Relaxed structures from a DFT study of atomic O adsorbed on Ni/Si-terminated NiSi(111)

They can include metastable forms and reference structures, such as a clean host or a free molecule. Learned potentials proposed many of the starting structures, and made any amorphous part.

A slab (Ni42OSi48), relaxed in rev-vdW-DF2 with the first 51 atoms held:
91
Lattice="12.2077 0 0 -3.6401 9.4845 0 0 0 22.5" pbc="T T F"
Si 10.925 0.632 6
Si 5.643 3.794 6
Si 0.36 6.955 6
Ni 10.224 2.833 6.214
Ni 4.942 5.995 6.214
Ni -0.341 9.156 6.214
Si 5.426 0.475 6.349
Si 0.144 3.637 6.349
Si 7.069 6.798 6.349
Si 1.746 1.488 6.425
Si 8.671 4.65 6.425
Si 3.389 7.811 6.425
Ni 3.874 2.291 6.56
Ni -1.409 5.453 6.56
Ni 5.516 8.614 6.56
Si 8.455 1.331 6.774
Si 3.172 4.492 6.774
Si -2.11 7.654 6.774
Ni 6.365 2.25 7.511
Ni 1.083 5.412 7.511
Ni 8.008 8.573 7.511
Ni -0.119 1.743 7.78
Ni 6.806 4.905 7.78
Ni 1.523 8.066 7.78
Si 9.998 2.662 8.517
Si 4.716 5.824 8.517
Si -0.567 8.985 8.517
Ni 2.372 1.702 8.731
Ni 9.297 4.863 8.731
Ni 4.015 8.025 8.731
Si 6.102 0.357 8.942
Si 4.499 2.505 8.866
Si 0.82 3.518 8.942
Si -0.783 5.667 8.866
Si 7.745 6.68 8.942
Si 6.142 8.828 8.866
Ni 8.229 1.16 9.077
Ni 2.947 4.321 9.077
Ni -2.336 7.483 9.077
Si 0.603 0.2 9.291
Si 7.528 3.361 9.291
Si 2.246 6.522 9.291
Ni 10.721 1.119 10.028
Ni 5.438 4.28 10.028
Ni 0.156 7.441 10.028
Ni 4.236 0.612 10.297
Ni -1.046 3.773 10.297
Ni 5.879 6.934 10.297
Si 2.147 1.531 11.033
Si 9.072 4.692 11.033
Si 3.789 7.854 11.033
Ni 6.721 0.548 11.223
Ni 1.438 3.719 11.23
Ni 8.377 6.886 11.211
Si 8.855 1.34 11.414
Si 3.574 4.501 11.425
Si -1.699 7.675 11.407
Si 5.168 2.357 11.509
Si -0.11 5.531 11.47
Si 6.813 8.689 11.493
Ni 0.379 0.002 11.568
Ni 7.303 3.167 11.581
Ni 2.036 6.322 11.594
Si -0.32 2.221 11.793
Si 6.631 5.393 11.771
Si 1.313 8.552 11.796
Ni 9.754 3.134 12.55
Ni 4.489 6.297 12.525
Ni -0.806 9.467 12.554
Ni -2.002 5.786 12.833
Ni 3.288 2.635 12.886
Ni 4.913 8.937 12.859
Si 6.534 0.306 13.631
Si 1.236 3.39 13.633
Si 8.208 6.625 13.617
Ni 0.427 5.708 13.677
Ni 7.359 8.852 13.717
Ni 5.701 2.537 13.765
Si 0.921 0.087 13.933
Si 9.471 1.235 14.027
Ni -0.542 1.865 13.981
Si 7.846 3.175 13.957
Si 4.294 4.4 14.028
Ni 6.47 5.027 13.956
Si 2.569 6.465 13.978
Si -1.09 7.569 14.033
Ni 1.115 8.22 14
Si -1.075 4.092 14.207
Si 5.858 7.224 14.194
Si 4.167 0.931 14.264
O 3.266 5.323 15.027

A slab (Ni42OSi48), relaxed in rev-vdW-DF2 with the first 51 atoms held:
91
Lattice="12.2077 0 0 -3.6401 9.4845 0 0 0 22.5" pbc="T T F"
Si 10.925 0.632 6
Si 5.643 3.794 6
Si 0.36 6.955 6
Ni 10.224 2.833 6.214
Ni 4.942 5.995 6.214
Ni -0.341 9.156 6.214
Si 5.426 0.475 6.349
Si 0.144 3.637 6.349
Si 7.069 6.798 6.349
Si 1.746 1.488 6.425
Si 8.671 4.65 6.425
Si 3.389 7.811 6.425
Ni 3.874 2.291 6.56
Ni -1.409 5.453 6.56
Ni 5.516 8.614 6.56
Si 8.455 1.331 6.774
Si 3.172 4.492 6.774
Si -2.11 7.654 6.774
Ni 6.365 2.25 7.511
Ni 1.083 5.412 7.511
Ni 8.008 8.573 7.511
Ni -0.119 1.743 7.78
Ni 6.806 4.905 7.78
Ni 1.523 8.066 7.78
Si 9.998 2.662 8.517
Si 4.716 5.824 8.517
Si -0.567 8.985 8.517
Ni 2.372 1.702 8.731
Ni 9.297 4.863 8.731
Ni 4.015 8.025 8.731
Si 6.102 0.357 8.942
Si 4.499 2.505 8.866
Si 0.82 3.518 8.942
Si -0.783 5.667 8.866
Si 7.745 6.68 8.942
Si 6.142 8.828 8.866
Ni 8.229 1.16 9.077
Ni 2.947 4.321 9.077
Ni -2.336 7.483 9.077
Si 0.603 0.2 9.291
Si 7.528 3.361 9.291
Si 2.246 6.522 9.291
Ni 10.721 1.119 10.028
Ni 5.438 4.28 10.028
Ni 0.156 7.441 10.028
Ni 4.236 0.612 10.297
Ni -1.046 3.773 10.297
Ni 5.879 6.934 10.297
Si 2.147 1.531 11.033
Si 9.072 4.692 11.033
Si 3.789 7.854 11.033
Ni 1.455 3.724 11.204
Ni 8.342 6.882 11.247
Ni 6.701 0.567 11.263
Si 8.855 1.314 11.425
Si 3.591 4.54 11.4
Si -1.734 7.625 11.384
Si 5.172 2.378 11.492
Si -0.095 5.517 11.479
Ni 0.41 0.02 11.585
Ni 7.3 3.158 11.587
Ni 2.028 6.331 11.571
Si 6.842 8.697 11.555
Si -0.317 2.223 11.778
Si 6.596 5.38 11.798
Si 1.347 8.544 11.778
Ni -0.792 9.397 12.45
Ni 9.748 3.109 12.55
Ni 4.484 6.32 12.583
Ni 3.275 2.644 12.773
Ni -1.992 5.715 12.82
Ni 4.934 8.93 12.894
Si 1.277 3.477 13.592
Si 8.231 6.535 13.65
Si 6.488 0.264 13.677
Ni 0.424 5.684 13.715
Ni 5.599 2.44 13.807
Ni 7.548 8.839 13.792
Si 7.777 3.109 13.948
Si 2.546 6.381 13.937
Si -1.129 7.522 13.94
Si 9.544 1.209 14.036
Ni -0.455 1.849 13.955
Si 4.192 4.394 14.004
Ni 6.413 5.001 13.988
Ni 1.092 8.2 13.953
Si 1.237 0.232 14.22
Si -1.078 4.036 14.225
Si 5.932 7.261 14.216
Si 3.85 0.918 14.264
O 2.496 0.809 15.286
